Relaxed point defects in Mg3TeSe2 (Cmc21)

Each is one defect in a periodic cell, named by the atoms that it adds and removes. Nearby atoms may have rearranged, and its site needn't be the most stable one. Unless it was free, the lattice is the bulk crystal's, which may come from another functional.

One Se vacancy (Mg24Se15Te8, charge +2), relaxed in r2SCAN+rVV10:
47
Lattice="0 7.4773 -6.9912 0 7.4773 6.9912 12.9914 0 0" pbc="T T T"
Te 0.123 9.993 -4.453
Te 6.523 6.142 -4.358
Se 2.168 6.232 -4.363
Se 10.768 6.294 -4.359
Se 8.818 10.044 -4.386
Mg 12.925 5.105 -3.688
Mg 10.828 8.707 -3.511
Mg 8.846 4.874 -3.43
Mg 4.196 5.026 -3.441
Mg 7.076 8.589 -3.392
Mg 1.793 8.362 -3.134
Mg 4.226 2.529 -1.154
Se 2.146 1.162 -0.962
Se 4.284 5.019 -0.88
Se 8.707 4.987 -0.872
Te 12.978 5.059 -0.91
Se 10.774 8.696 -0.937
Te 6.573 1.239 -0.837
Se 10.785 1.221 -0.848
Te 6.449 8.803 -0.772
Se 8.727 12.423 -0.845
Te 12.979 12.498 -0.84
Se 2.189 8.703 -0.697
Se 4.284 12.433 -0.712
Mg 12.986 2.372 -0.264
Mg 6.51 6.061 -0.17
Mg 12.91 9.832 -0.117
Mg 6.552 13.525 -0.133
Mg 8.833 2.605 0.028
Mg 10.7 6.324 0.041
Mg 2.254 6.239 0.078
Mg 8.84 10.04 0.069
Mg 2.238 13.792 0.071
Mg 10.699 13.789 0.071
Mg 4.172 10.045 0.212
Te 6.502 6.105 2.624
Se 2.16 6.214 2.632
Se 10.775 6.252 2.612
Te 12.884 9.929 2.625
Se 8.715 9.976 2.627
Se 4.28 9.979 2.853
Mg 6.584 8.807 3.35
Mg 12.936 5.15 3.404
Mg 2.118 8.627 3.454
Mg 8.836 4.926 3.601
Mg 10.654 8.608 3.589
Mg 4.196 5.47 3.837

One Se vacancy (Mg24Se15Te8, charge -2), relaxed in r2SCAN+rVV10:
47
Lattice="0 7.4773 -6.9912 0 7.4773 6.9912 12.9914 0 0" pbc="T T T"
Se 10.771 6.242 -4.351
Se 2.194 6.301 -4.342
Te 12.981 9.9 -4.334
Se 8.651 9.976 -4.316
Te 6.423 6.43 -4.244
Mg 2.745 8.94 -3.967
Mg 0.025 5.121 -3.673
Mg 4.195 4.92 -3.458
Mg 8.689 5.02 -3.411
Mg 10.667 8.664 -3.436
Mg 6.16 9.365 -3.428
Se 2.33 8.69 -1.093
Se 4.298 4.819 -0.862
Te 12.989 5.035 -0.874
Te 0.004 12.508 -0.9
Se 10.746 1.232 -0.845
Te 6.352 1.362 -0.825
Se 8.713 4.941 -0.824
Se 10.806 8.704 -0.846
Se 4.288 12.499 -0.786
Se 8.663 12.453 -0.801
Te 6.604 8.672 -0.681
Mg 0.124 9.779 -0.316
Mg 12.99 2.332 -0.124
Mg 6.461 5.98 -0.08
Mg 4.27 10.043 -0.052
Mg 2.381 6.302 -0.029
Mg 6.453 13.651 -0.048
Mg 8.696 2.521 0.091
Mg 10.697 6.302 0.082
Mg 8.826 10.051 0.142
Mg 2.291 13.83 0.081
Mg 10.704 13.767 0.052
Mg 3.856 2.426 0.389
Te 0.022 9.892 2.508
Se 2.385 6.055 2.568
Se 4.267 9.994 2.563
Te 6.487 6.165 2.694
Se 10.801 6.263 2.667
Se 8.687 10.053 2.724
Mg 0.085 5.133 3.275
Mg 2.316 8.507 3.389
Mg 6.448 8.867 3.355
Mg 4.444 4.362 3.62
Mg 8.775 4.897 3.58
Mg 10.722 8.691 3.558
Se 2.049 8.625 5.91

One Se vacancy (Mg24Se15Te8, charge -1, atomic moments summing to 0.3 μB), relaxed in r2SCAN+rVV10:
47
Lattice="0 7.4773 -6.9912 0 7.4773 6.9912 12.9914 0 0" pbc="T T T"
Se 10.782 6.245 -4.359
Se 2.239 6.293 -4.363
Te 0.018 9.904 -4.351
Te 6.421 6.373 -4.289
Se 8.674 9.991 -4.333
Mg 2.639 8.862 -3.784
Mg 0.038 5.142 -3.677
Mg 6.212 9.253 -3.603
Mg 4.203 4.908 -3.401
Mg 8.71 4.997 -3.437
Mg 10.685 8.658 -3.44
Se 2.299 8.696 -1.05
Se 2.142 1.176 -0.934
Se 10.751 1.24 -0.867
Te 0.007 5.041 -0.88
Se 8.699 4.961 -0.851
Se 10.79 8.714 -0.851
Se 4.287 12.419 -0.87
Te 12.981 12.507 -0.898
Te 6.375 1.336 -0.778
Se 4.293 4.837 -0.8
Te 6.525 8.734 -0.809
Se 8.672 12.457 -0.826
Mg 0.085 9.79 -0.265
Mg 12.983 2.337 -0.147
Mg 6.471 6.047 -0.115
Mg 6.448 13.587 -0.094
Mg 2.352 6.312 0.008
Mg 4.223 10.025 0.048
Mg 2.3 13.761 0.047
Mg 10.696 13.783 0.048
Mg 8.729 2.552 0.079
Mg 10.697 6.306 0.058
Mg 8.781 10.046 0.094
Mg 3.996 2.469 0.413
Se 2.352 6.1 2.606
Se 10.801 6.27 2.644
Te 0.051 9.897 2.554
Se 4.276 9.987 2.631
Te 6.487 6.17 2.669
Se 8.664 10.031 2.684
Mg 0.056 5.133 3.286
Mg 6.455 8.858 3.403
Mg 4.364 4.46 3.51
Mg 2.327 8.535 3.505
Mg 10.714 8.697 3.534
Mg 8.79 4.915 3.566

One Se vacancy (Mg24Se15Te8, charge -3, atomic moments summing to 0.3 μB), relaxed in r2SCAN+rVV10:
47
Lattice="0 7.4773 -6.9912 0 7.4773 6.9912 12.9914 0 0" pbc="T T T"
Se 10.782 6.226 -4.354
Te 12.935 9.867 -4.36
Se 2.236 6.398 -4.3
Te 6.499 6.379 -4.267
Se 8.657 9.966 -4.337
Mg 2.749 9.143 -3.756
Mg 0.072 5.187 -3.666
Mg 6.057 9.363 -3.639
Mg 4.224 4.937 -3.483
Mg 8.716 4.965 -3.416
Mg 10.647 8.652 -3.447
Se 2.149 1.202 -1.031
Se 2.253 8.634 -0.972
Se 10.775 1.219 -0.86
Te 6.424 1.35 -0.918
Se 4.303 4.826 -0.888
Te 12.974 5.02 -0.877
Te 0.046 12.508 -0.87
Se 8.718 4.948 -0.825
Te 6.576 8.678 -0.772
Se 10.802 8.701 -0.846
Se 8.691 12.445 -0.828
Se 4.324 12.545 -0.751
Mg 0.101 9.776 -0.24
Mg 0.039 2.319 -0.142
Mg 6.445 6.004 -0.083
Mg 4.236 10.054 -0.14
Mg 6.499 13.672 -0.054
Mg 2.368 6.254 0.017
Mg 10.725 13.754 0.046
Mg 8.722 2.52 0.078
Mg 10.701 6.299 0.088
Mg 8.784 10.028 0.1
Mg 2.341 13.878 0.122
Mg 4.02 2.452 0.536
Se 4.273 10.005 2.513
Se 2.319 6.127 2.592
Te 0.008 9.946 2.567
Te 6.38 6.058 2.694
Se 10.799 6.242 2.676
Se 8.685 10.009 2.68
Mg 0.096 5.08 3.299
Mg 6.436 8.79 3.264
Mg 2.319 8.556 3.412
Mg 8.734 4.89 3.547
Mg 10.717 8.676 3.546
Mg 4.183 4.26 3.656

One Te vacancy (Mg24Se16Te7, charge -2), relaxed in r2SCAN+rVV10:
47
Lattice="0 7.4773 -6.9912 0 7.4773 6.9912 12.9914 0 0" pbc="T T T"
Te 6.497 6.143 -4.386
Se 4.394 9.947 -4.372
Se 8.76 9.971 -4.36
Se 10.743 6.202 -4.326
Se 2.075 6.512 -4.253
Mg 11.142 8.808 -3.958
Mg 12.971 5.144 -3.565
Mg 6.572 8.839 -3.643
Mg 1.925 9.318 -3.54
Mg 8.785 4.823 -3.449
Mg 4.085 5.078 -3.444
Se 10.89 8.684 -1.093
Se 10.707 1.174 -0.951
Te 6.458 1.312 -0.906
Se 4.275 4.994 -0.857
Se 8.71 4.97 -0.861
Se 2.182 8.711 -0.907
Se 8.703 12.426 -0.896
Te 12.967 12.529 -0.885
Te 6.478 8.785 -0.834
Se 4.221 12.471 -0.825
Se 2.058 1.298 -0.697
Te 0.04 4.821 -0.745
Mg 0.009 9.852 -0.16
Mg 6.482 13.553 -0.201
Mg 6.495 6.081 -0.122
Mg 8.894 9.986 -0.066
Mg 10.806 6.301 0.002
Mg 8.797 2.546 0.056
Mg 4.155 2.575 0.072
Mg 2.246 6.336 0.072
Mg 4.123 10.049 0.084
Mg 10.7 13.782 0.085
Mg 2.202 13.828 0.153
Mg 12.737 2.15 0.557
Se 8.736 9.898 2.543
Se 11 6.056 2.59
Se 2.263 6.395 2.644
Te 12.952 9.948 2.624
Te 6.486 6.154 2.672
Se 4.218 10.084 2.688
Mg 0.472 4.518 3.295
Mg 6.462 8.888 3.279
Mg 4.083 4.841 3.549
Mg 8.882 4.918 3.486
Mg 10.738 8.472 3.485
Mg 2.214 8.727 3.692

One Te vacancy (Mg24Se16Te7, charge -3, atomic moments summing to 0.2 μB), relaxed in r2SCAN+rVV10:
47
Lattice="0 7.4773 -6.9912 0 7.4773 6.9912 12.9914 0 0" pbc="T T T"
Te 6.498 6.157 -4.369
Se 10.699 6.215 -4.375
Se 2.115 6.479 -4.327
Se 4.343 9.881 -4.333
Se 8.854 9.927 -4.33
Mg 11.373 8.778 -3.801
Mg 12.958 5.214 -3.657
Mg 6.601 8.875 -3.655
Mg 1.716 9.258 -3.52
Mg 8.781 4.832 -3.434
Mg 4.091 5.078 -3.445
Se 10.804 8.663 -0.992
Te 12.967 12.509 -0.974
Se 10.784 1.209 -0.927
Te 6.468 1.313 -0.861
Te 0.025 4.916 -0.871
Se 2.241 8.693 -0.888
Se 8.694 12.424 -0.89
Se 4.272 4.978 -0.849
Se 8.696 4.95 -0.84
Te 6.48 8.775 -0.828
Se 4.226 12.463 -0.834
Se 2.053 1.317 -0.731
Mg 0.014 9.812 -0.294
Mg 6.477 13.55 -0.184
Mg 6.485 6.075 -0.1
Mg 10.787 6.29 0.033
Mg 8.857 9.992 0.005
Mg 10.726 13.787 0.043
Mg 8.846 2.523 0.087
Mg 4.128 2.564 0.117
Mg 2.237 6.331 0.08
Mg 4.142 10.047 0.101
Mg 2.184 13.828 0.09
Mg 12.819 2.339 0.637
Te 12.953 9.985 2.539
Se 10.98 6.074 2.608
Se 2.255 6.441 2.646
Se 8.711 9.894 2.606
Te 6.456 6.109 2.697
Se 4.255 10.09 2.702
Mg 0.452 4.472 3.117
Mg 6.456 8.848 3.324
Mg 3.981 4.777 3.545
Mg 8.882 4.882 3.486
Mg 10.772 8.502 3.501
Mg 2.199 8.78 3.665

One Mg vacancy (Mg23Se16Te8, charge -2), relaxed in r2SCAN+rVV10:
47
Lattice="0 7.4773 -6.9912 0 7.4773 6.9912 12.9914 0 0" pbc="T T T"
Se 2.198 6.263 -4.366
Se 10.796 6.263 -4.368
Te 0.002 9.923 -4.421
Te 6.496 6.181 -4.335
Se 4.282 9.981 -4.338
Se 8.711 9.98 -4.34
Mg 0.002 5.037 -3.681
Mg 6.497 8.881 -3.609
Mg 4.166 4.911 -3.44
Mg 8.828 4.911 -3.445
Mg 2.251 8.648 -3.346
Mg 10.744 8.647 -3.348
Se 2.226 1.214 -0.873
Se 10.769 1.214 -0.875
Te 6.497 1.297 -0.852
Te 0 5.039 -0.884
Se 8.709 4.958 -0.854
Se 4.281 4.96 -0.85
Se 2.162 8.726 -0.844
Se 10.829 8.724 -0.845
Te 6.495 8.801 -0.826
Te 0.003 12.369 -0.836
Se 4.286 12.45 -0.838
Se 8.71 12.45 -0.84
Mg 0.001 2.351 -0.217
Mg 6.496 6.095 -0.171
Mg 6.498 13.547 -0.14
Mg 2.272 6.391 0.031
Mg 10.716 6.388 0.029
Mg 4.109 10.003 0.034
Mg 8.882 10.002 0.031
Mg 2.181 13.742 0.021
Mg 10.816 13.742 0.019
Mg 4.184 2.561 0.075
Mg 8.81 2.559 0.073
Te 0.002 9.906 2.519
Se 2.207 6.245 2.635
Te 6.497 6.165 2.636
Se 10.787 6.244 2.634
Se 4.286 9.985 2.643
Se 8.707 9.985 2.64
Mg 6.497 8.876 3.333
Mg 0.002 5.119 3.437
Mg 2.201 8.682 3.523
Mg 10.792 8.682 3.52
Mg 4.175 4.912 3.577
Mg 8.819 4.911 3.575

One Mg vacancy (Mg23Se16Te8, charge -1, atomic moments summing to 0.6 μB), relaxed in r2SCAN+rVV10:
47
Lattice="0 7.4773 -6.9912 0 7.4773 6.9912 12.9914 0 0" pbc="T T T"
Se 10.747 6.312 -4.356
Te 0.001 9.87 -4.37
Se 4.263 9.984 -4.355
Se 8.726 9.986 -4.361
Te 6.496 6.18 -4.343
Se 2.246 6.312 -4.35
Mg 0.001 5.244 -3.686
Mg 6.496 8.887 -3.655
Mg 4.189 4.915 -3.422
Mg 8.805 4.916 -3.427
Mg 2.288 8.666 -3.275
Mg 10.702 8.667 -3.284
Se 2.17 1.2 -0.96
Se 10.824 1.204 -0.967
Te 0.002 5 -0.911
Te 6.496 8.777 -0.87
Se 4.282 12.436 -0.858
Se 8.71 12.439 -0.864
Te 6.497 1.287 -0.846
Se 4.271 4.941 -0.839
Se 8.722 4.945 -0.844
Se 2.144 8.72 -0.764
Se 10.849 8.722 -0.774
Te 0.001 12.315 -0.652
Mg 6.497 6.076 -0.181
Mg 0.002 2.338 -0.148
Mg 6.497 13.534 -0.148
Mg 4.156 2.529 0.05
Mg 8.838 2.533 0.043
Mg 2.267 6.35 0.043
Mg 10.727 6.353 0.036
Mg 4.148 9.991 0.023
Mg 8.846 9.993 0.016
Mg 10.737 13.768 0.045
Mg 2.257 13.765 0.053
Te 0.006 10.091 2.429
Te 6.495 6.174 2.622
Se 4.305 9.999 2.628
Se 8.691 10 2.622
Se 2.147 6.218 2.664
Se 10.845 6.221 2.658
Mg 6.499 8.867 3.348
Mg 2.25 8.677 3.417
Mg 10.747 8.68 3.41
Mg 8.809 4.917 3.549
Mg -0.001 5.012 3.496
Mg 4.183 4.915 3.555

One interstitial Se atom (Mg24Se17Te8, charge -2), relaxed in r2SCAN+rVV10:
49
Lattice="0 7.4773 -6.9912 0 7.4773 6.9912 12.9914 0 0" pbc="T T T"
Te 6.65 6.102 -4.457
Se 2.247 6.394 -4.479
Se 10.668 6.128 -4.449
Se 8.706 9.953 -4.375
Se 4.651 9.797 -4.178
Te 12.587 9.647 -4.061
Mg 0.014 5.297 -3.792
Mg 2.277 8.91 -3.628
Mg 4.256 5.108 -3.511
Mg 6.707 8.684 -3.488
Mg 8.807 4.734 -3.391
Mg 10.411 8.388 -3.28
Se 4.377 5.04 -0.964
Te 12.942 5.128 -1.041
Se 2.245 8.626 -0.969
Se 4.279 12.421 -1.008
Te 0.059 12.507 -0.985
Se 2.213 1.288 -0.854
Te 6.402 1.34 -0.853
Se 8.734 12.433 -0.887
Se 10.939 1.285 -0.83
Se 8.727 4.902 -0.817
Te 6.563 8.745 -0.724
Se 10.699 8.651 -0.732
Mg 0.041 9.776 -0.362
Mg 6.475 13.573 -0.285
Mg 6.533 6.045 -0.089
Mg 2.333 13.818 -0.074
Mg 8.805 2.446 0.026
Mg 4.154 10.039 -0.035
Mg 10.764 13.803 -0.038
Mg 10.726 6.246 0.12
Mg 0.187 2.547 0.194
Mg 2.303 6.186 0.231
Mg 8.802 10.077 0.183
Mg 4.069 2.723 0.289
Se 2.092 3.867 1.642
Te 12.951 10.096 2.466
Se 4.359 10.193 2.555
Te 6.48 6.108 2.683
Se 10.926 6.184 2.677
Se 8.723 9.823 2.741
Se 2.286 6.84 2.765
Mg 0.311 5.062 3.158
Mg 3.964 4.852 3.32
Mg 6.405 8.823 3.352
Mg 8.857 4.872 3.524
Mg 10.87 8.619 3.578
Mg 2.284 9.133 3.627

One interstitial Se atom (Mg24Se17Te8, charge -1, atomic moments summing to 0.6 μB), relaxed in r2SCAN+rVV10:
49
Lattice="0 7.4773 -6.9912 0 7.4773 6.9912 12.9914 0 0" pbc="T T T"
Te 6.629 6.13 -4.416
Se 10.714 6.144 -4.445
Se 2.289 6.335 -4.446
Se 8.764 9.979 -4.386
Te 12.698 9.56 -4.22
Se 4.645 9.847 -4.209
Mg 0.041 5.271 -3.775
Mg 2.365 8.794 -3.562
Mg 6.727 8.734 -3.526
Mg 8.812 4.764 -3.41
Mg 4.28 5.057 -3.44
Mg 10.414 8.395 -3.295
Te 12.936 5.127 -1.021
Se 2.252 8.685 -0.954
Se 4.286 12.433 -0.965
Te 0.052 12.511 -0.982
Se 2.187 1.271 -0.865
Se 10.861 1.266 -0.884
Se 4.291 5.008 -0.863
Se 8.721 12.443 -0.878
Te 6.386 1.349 -0.844
Se 8.701 4.927 -0.837
Te 6.566 8.729 -0.762
Se 10.748 8.687 -0.782
Mg 0.054 9.809 -0.289
Mg 6.479 13.59 -0.244
Mg 6.498 6.04 -0.075
Mg 0.068 2.479 -0.008
Mg 8.774 2.483 0.01
Mg 4.206 10.051 -0.008
Mg 2.331 13.805 -0.038
Mg 10.745 13.801 -0.037
Mg 10.693 6.273 0.087
Mg 8.801 10.075 0.141
Mg 2.248 6.282 0.151
Mg 4.042 2.666 0.281
Se 1.883 3.784 1.817
Te 0 10.06 2.512
Se 10.905 6.201 2.645
Se 4.401 10.174 2.574
Te 6.496 6.116 2.692
Se 2.364 6.779 2.694
Se 8.729 9.858 2.698
Mg 0.271 5.215 3.211
Mg 4.027 4.85 3.408
Mg 6.452 8.821 3.364
Mg 8.855 4.894 3.54
Mg 10.833 8.63 3.534
Mg 2.35 9.08 3.606

One interstitial Te atom (Mg24Se16Te9, charge -2), loosely relaxed in r2SCAN+rVV10:
49
Lattice="0 7.4773 -6.9912 0 7.4773 6.9912 12.9914 0 0" pbc="T T T"
Se 10.639 6.087 -4.452
Se 2.256 6.406 -4.489
Te 6.674 6.093 -4.449
Se 8.707 9.939 -4.375
Se 4.716 9.769 -4.188
Te 12.515 9.566 -4.006
Mg 0.009 5.321 -3.812
Mg 2.29 8.903 -3.625
Mg 4.27 5.136 -3.523
Mg 6.737 8.658 -3.466
Mg 8.803 4.698 -3.373
Mg 10.35 8.322 -3.253
Te 12.963 5.114 -1.069
Se 4.385 5.045 -0.979
Se 2.248 8.674 -0.986
Se 4.299 12.446 -0.977
Se 2.205 1.313 -0.882
Te 6.428 1.31 -0.885
Se 8.737 12.403 -0.891
Te 0.056 12.537 -0.948
Se 10.903 1.258 -0.85
Se 8.736 4.886 -0.806
Se 10.67 8.621 -0.712
Te 6.549 8.741 -0.709
Mg 0.001 9.779 -0.441
Mg 6.505 13.561 -0.264
Mg 6.54 6.038 -0.1
Mg 2.346 13.861 -0.084
Mg 8.795 2.439 0.04
Mg 4.158 10.061 -0.028
Mg 10.738 13.786 -0.023
Mg 10.755 6.215 0.113
Mg 0.08 2.461 0.182
Mg 4.172 2.674 0.24
Mg 2.326 6.293 0.189
Mg 8.792 10.06 0.199
Te 2.063 3.846 1.716
Te 12.927 10.113 2.42
Se 4.367 10.224 2.55
Te 6.511 6.1 2.671
Se 10.902 6.196 2.677
Se 8.706 9.804 2.745
Se 2.331 6.917 2.752
Mg 0.267 5.209 3.258
Mg 6.385 8.812 3.319
Mg 4.052 4.887 3.389
Mg 8.867 4.845 3.527
Mg 10.866 8.632 3.552
Mg 2.264 9.201 3.604

One interstitial Te atom (Mg24Se16Te9, charge -1, atomic moments summing to 0.6 μB), relaxed in r2SCAN+rVV10:
49
Lattice="0 7.4773 -6.9912 0 7.4773 6.9912 12.9914 0 0" pbc="T T T"
Te 12.811 8.412 -4.693
Se 2.529 6.143 -4.389
Te 6.614 6.182 -4.429
Se 8.865 10.018 -4.356
Se 10.508 5.982 -4.34
Se 4.626 9.871 -4.272
Mg 0.047 5.488 -3.877
Mg 6.758 8.799 -3.586
Mg 2.45 8.623 -3.548
Mg 4.445 4.921 -3.363
Mg 8.626 4.69 -3.323
Mg 10.503 8.37 -3.331
Te 12.982 5.162 -1.088
Se 10.795 1.324 -0.953
Se 2.226 8.748 -0.967
Se 4.268 12.462 -0.967
Se 2.237 1.308 -0.916
Se 8.758 12.505 -0.867
Te 0.015 12.619 -0.858
Te 6.435 1.345 -0.841
Se 4.314 5.011 -0.793
Se 8.691 4.972 -0.775
Te 6.558 8.765 -0.82
Se 10.789 8.761 -0.823
Mg 6.484 13.573 -0.253
Mg 0.056 9.886 -0.227
Mg 0.042 2.468 -0.14
Mg 6.508 6.101 -0.03
Mg 10.751 6.327 0.027
Mg 4.216 10.082 -0.027
Mg 8.776 2.539 0.052
Mg 2.248 6.34 0.065
Mg 8.799 10.12 0.088
Mg 2.361 13.863 0.054
Mg 10.724 13.918 0.125
Mg 4.118 2.644 0.221
Te 1.391 3.621 2.197
Se 10.848 6.33 2.607
Se 2.417 6.777 2.613
Se 8.636 9.856 2.635
Te 0.007 10.136 2.553
Se 4.471 10.101 2.55
Te 6.49 6.053 2.722
Mg 4.005 4.827 3.435
Mg 0.196 5.703 3.433
Mg 6.46 8.728 3.373
Mg 10.759 8.75 3.481
Mg 2.37 9.098 3.549
Mg 8.888 4.939 3.568

One interstitial Mg atom (Mg25Se16Te8, charge +1, atomic moments summing to 0.3 μB), loosely relaxed in r2SCAN+rVV10:
49
Lattice="0 7.4773 -6.9912 0 7.4773 6.9912 12.9914 0 0" pbc="T T T"
Te 6.528 6.214 -4.368
Se 4.264 10.033 -4.373
Se 8.711 10.013 -4.361
Se 2.221 6.248 -4.331
Se 10.818 6.257 -4.34
Te 12.957 9.92 -4.346
Mg 0.019 5.116 -3.63
Mg 6.523 8.882 -3.644
Mg 4.249 4.918 -3.474
Mg 8.81 4.93 -3.437
Mg 2.312 8.607 -3.384
Mg 10.616 8.616 -3.397
Se 2.235 1.152 -0.916
Se 10.778 1.221 -0.857
Te 6.551 1.299 -0.879
Se 4.38 5.023 -0.919
Se 8.75 4.973 -0.869
Se 10.798 8.717 -0.851
Te 6.514 8.806 -0.874
Se 8.733 12.45 -0.861
Te 0.028 5.053 -0.829
Se 2.222 8.791 -0.844
Te 0.01 12.52 -0.8
Se 4.334 12.465 -0.808
Mg 0.007 2.292 -0.277
Mg 6.568 6.119 -0.187
Mg 4.256 2.566 -0.091
Mg 2.379 6.396 -0.077
Mg 12.976 9.836 -0.108
Mg 6.551 13.579 -0.137
Mg 8.812 2.592 0.062
Mg 10.707 6.324 0.064
Mg 4.252 10.07 0.082
Mg 8.805 10.061 0.054
Mg 2.322 13.766 0.088
Mg 10.693 13.791 0.086
Mg 2.096 3.796 1.445
Se 2.216 6.166 2.6
Te 6.529 6.209 2.601
Se 10.759 6.278 2.636
Se 4.31 9.976 2.644
Se 8.722 10.023 2.62
Te 0.007 9.894 2.671
Mg 6.539 8.891 3.333
Mg 12.892 5.203 3.469
Mg 2.317 8.645 3.528
Mg 8.789 4.925 3.569
Mg 10.669 8.666 3.564
Mg 4.329 4.966 3.652

Se in place of one Mg atom (Mg23Se17Te8, charge -2), relaxed in r2SCAN+rVV10:
48
Lattice="0 7.4773 -6.9912 0 7.4773 6.9912 12.9914 0 0" pbc="T T T"
Te 12.9 10.003 -4.501
Se 10.731 6.297 -4.359
Te 6.42 6.24 -4.279
Se 2.12 6.293 -4.345
Se 4.161 10.007 -4.315
Se 8.633 10.023 -4.308
Mg 12.925 5.085 -3.647
Mg 6.389 8.951 -3.55
Mg 8.761 4.98 -3.388
Mg 10.706 8.697 -3.408
Mg 4.089 4.998 -3.331
Mg 2.044 8.67 -3.277
Se 3.4 8.406 -1.011
Se 2.186 1.177 -0.89
Se 10.658 1.217 -0.858
Te 12.861 4.905 -0.882
Se 0.878 8.573 -0.927
Se 10.909 8.685 -0.882
Te 6.472 1.341 -0.811
Se 4.166 4.902 -0.771
Se 8.599 5.012 -0.811
Te 6.774 8.842 -0.781
Te 12.932 12.423 -0.848
Se 8.677 12.484 -0.822
Se 4.284 12.553 -0.846
Mg 12.928 2.256 -0.268
Mg 6.349 6.14 -0.142
Mg 6.492 13.629 -0.088
Mg 10.668 6.343 0.037
Mg 2.055 6.404 0.006
Mg 10.758 13.777 0.035
Mg 4.117 2.525 0.112
Mg 8.759 2.625 0.116
Mg 9.081 10.105 0.116
Mg 2.133 13.74 0.055
Mg 4.511 10.253 0.211
Se 2.13 6.298 2.613
Se 10.711 6.297 2.636
Te 12.937 9.951 2.558
Te 6.431 6.222 2.664
Se 4.28 10.066 2.74
Se 8.693 10.055 2.685
Mg 12.923 5.175 3.414
Mg 6.49 8.918 3.388
Mg 4.102 4.946 3.543
Mg 2.165 8.715 3.51
Mg 8.751 4.954 3.584
Mg 10.745 8.716 3.557

Se in place of one Mg atom (Mg23Se17Te8, charge -4), loosely relaxed in r2SCAN+rVV10:
48
Lattice="0 7.4773 -6.9912 0 7.4773 6.9912 12.9914 0 0" pbc="T T T"
Se 2.285 6.273 -4.433
Se 10.709 6.272 -4.432
Te 0 9.998 -4.383
Te 6.496 6.283 -4.305
Se 4.178 10.006 -4.303
Se 8.813 10.007 -4.302
Mg 6.496 9.036 -3.683
Mg 4.184 5.013 -3.367
Mg 8.809 5.012 -3.37
Mg 0.002 5.206 -3.367
Mg 2.014 8.587 -3.066
Mg 10.979 8.585 -3.065
Se 0 7.317 -1.91
Se 2.341 1.095 -0.941
Se 10.652 1.097 -0.941
Te 6.493 8.829 -0.894
Te 0 12.532 -0.931
Se 4.412 12.541 -0.905
Se 8.58 12.544 -0.903
Se 4.203 5.102 -0.797
Se 8.79 5.1 -0.799
Te 6.495 1.522 -0.705
Te 0.003 4.335 -0.666
Se 2.502 8.961 -0.611
Se 10.485 8.956 -0.613
Mg 6.498 6.163 -0.166
Mg 1.895 6.509 -0.181
Mg 11.098 6.505 -0.182
Mg 0.002 1.765 -0.065
Mg 6.495 13.772 -0.107
Mg 2.286 13.668 0.014
Mg 10.708 13.67 0.014
Mg 4.043 2.693 0.119
Mg 8.948 2.692 0.119
Mg 4.394 10.199 0.19
Mg 8.595 10.199 0.186
Se 2.188 6.337 2.515
Se 10.805 6.336 2.514
Te -0.001 10.08 2.493
Te 6.497 6.238 2.652
Se 4.358 10.076 2.777
Se 8.631 10.076 2.773
Mg 0.001 5.208 3.307
Mg 2.164 8.758 3.434
Mg 10.825 8.758 3.432
Mg 4.123 4.959 3.5
Mg 8.87 4.96 3.502
Mg 6.496 8.909 3.509

Se in place of one Mg atom (Mg23Se17Te8, charge -1, atomic moments summing to 0.6 μB), relaxed in r2SCAN+rVV10:
48
Lattice="0 7.4773 -6.9912 0 7.4773 6.9912 12.9914 0 0" pbc="T T T"
Se 2.205 6.297 -4.371
Se 10.749 6.299 -4.379
Se 4.294 10.032 -4.361
Te 6.474 6.217 -4.297
Te 0.001 9.955 -4.349
Se 8.713 10.017 -4.337
Mg 12.971 5.096 -3.876
Mg 6.495 8.926 -3.613
Mg 8.795 4.973 -3.371
Mg 2.288 8.691 -3.424
Mg 10.715 8.672 -3.383
Mg 4.158 4.982 -3.338
Te 12.924 4.875 -1.059
Se 2.209 1.245 -0.891
Se 10.747 1.246 -0.898
Se 2.801 8.58 -0.918
Se 4.299 12.551 -0.859
Te 6.486 1.352 -0.821
Se 4.196 5.006 -0.776
Se 8.638 4.987 -0.806
Se 10.556 8.598 -0.834
Te 6.559 8.851 -0.824
Se 8.688 12.51 -0.845
Te 12.98 12.459 -0.752
Se 0.262 8.66 -0.467
Mg 12.974 2.282 -0.144
Mg 6.423 6.145 -0.129
Mg 6.499 13.637 -0.106
Mg 10.746 6.235 0.048
Mg 2.029 6.343 0.047
Mg 2.212 13.804 0.028
Mg 10.754 13.808 0.019
Mg 4.169 2.603 0.059
Mg 8.793 2.596 0.078
Mg 8.816 10.147 0.143
Mg 4.358 10.232 0.18
Te 0.016 9.869 2.442
Se 2.153 6.248 2.635
Se 10.805 6.234 2.638
Te 6.487 6.23 2.661
Se 8.715 10.045 2.706
Se 4.295 10.056 2.728
Mg 6.507 8.915 3.392
Mg 4.174 4.952 3.546
Mg 12.98 5.15 3.526
Mg 2.249 8.663 3.518
Mg 10.752 8.659 3.507
Mg 8.791 4.943 3.566
